Relaxed surfaces of CaCuSF (P4/nmm)

Miller indices refer to the conventional cell with roughly a = 3.8 Å, c = 8.4 Å. A slab's termination, or an adsorbate's site, needn't be the most stable one. Unless it was free, the lattice is the bulk crystal's, which may come from another functional.

A (102) slab (8 Ca, 8 Cu, 8 F and 8 S atoms), relaxed in r2SCAN:
32
Lattice="3.7837 0 0 0 11.293 0 0 0 24.8499" pbc="T T F"
F 0.946 1.12 7.424
S 0.946 4.453 7.877
Cu 0.946 6.76 7.952
Ca 0.946 10.226 8.181
Ca 2.838 2.211 8.304
S 2.838 8.022 8.257
Cu 2.838 5.332 8.93
F 2.838 11.244 8.907
Cu 0.946 4.236 10.259
F 0.946 9.969 10.376
S 0.946 1.932 10.739
Ca 0.946 7.682 10.838
S 2.838 5.424 11.3
Ca 2.838 10.988 11.287
Cu 2.838 3.053 11.7
F 2.838 8.688 11.706
Cu 0.946 1.784 13.15
F 0.946 7.443 13.144
Ca 0.946 5.143 13.563
S 0.946 10.707 13.55
Ca 2.838 8.448 14.012
S 2.838 2.905 14.111
F 2.838 6.161 14.474
Cu 2.838 0.602 14.591
F 0.946 4.887 15.943
Cu 0.946 10.798 15.92
Ca 0.946 2.626 16.546
S 0.946 8.108 16.593
Ca 2.838 5.904 16.669
Cu 2.838 9.371 16.898
S 2.838 0.384 16.973
F 2.838 3.717 17.426

A (101) slab (6 Ca, 6 Cu, 6 F and 6 S atoms), relaxed in r2SCAN:
24
Lattice="3.7837 0 0 0 9.1968 0 0 0 24.7442" pbc="T T F"
F 2.838 2.775 6.889
Ca 0.946 1.913 7.501
S 2.838 0.024 8.568
Cu 0.946 7.974 8.558
S 0.946 5.796 9.195
F 0.946 2.653 9.613
Cu 2.838 7.036 9.923
Ca 2.838 3.944 10.342
Ca 0.946 0.651 10.967
F 2.838 1.888 11.465
Cu 0.946 6.424 11.518
S 2.838 7.859 12.148
S 0.946 4.308 12.596
Cu 2.838 5.743 13.226
F 0.946 1.082 13.279
Ca 2.838 2.319 13.777
Ca 0.946 8.223 14.402
Cu 0.946 5.131 14.821
F 2.838 0.317 15.131
S 2.838 6.371 15.549
S 0.946 2.946 16.176
Cu 2.838 4.193 16.186
Ca 2.838 1.057 17.244
F 0.946 0.195 17.855

A (103) slab (10 Ca, 10 Cu, 10 F and 10 S atoms), relaxed in r2SCAN:
40
Lattice="3.7837 0 0 0 14.1108 0 0 0 25.1346" pbc="T T F"
F 0.946 0.093 7.356
S 2.838 9.875 7.522
Ca 0.946 11.93 7.746
Cu 2.838 7.8 7.958
Ca 2.838 0.983 8.411
S 0.946 3.197 8.415
F 2.838 12.818 8.654
Cu 0.946 5.408 8.936
Cu 2.838 3.855 9.647
S 2.838 6.475 9.639
Ca 0.946 9.116 9.827
F 0.946 11.374 9.918
S 0.946 0.29 10.828
Cu 0.946 2.62 10.771
F 2.838 9.793 10.937
Ca 2.838 12.154 10.959
Cu 2.838 1.182 11.976
S 2.838 3.588 12.003
Ca 0.946 5.891 12.043
F 0.946 8.212 11.991
F 2.838 6.727 13.144
Ca 2.838 9.048 13.092
S 0.946 11.35 13.131
Cu 0.946 13.756 13.158
Ca 0.946 2.785 14.176
F 0.946 5.146 14.198
S 2.838 0.537 14.307
Cu 2.838 12.318 14.363
F 2.838 3.564 15.216
Ca 2.838 5.822 15.308
S 0.946 8.463 15.496
Cu 0.946 11.083 15.488
Cu 2.838 9.53 16.198
F 0.946 2.121 16.48
S 2.838 11.741 16.72
Ca 0.946 13.956 16.724
Cu 0.946 7.138 17.177
Ca 2.838 3.008 17.389
S 0.946 5.064 17.612
F 2.838 0.735 17.778
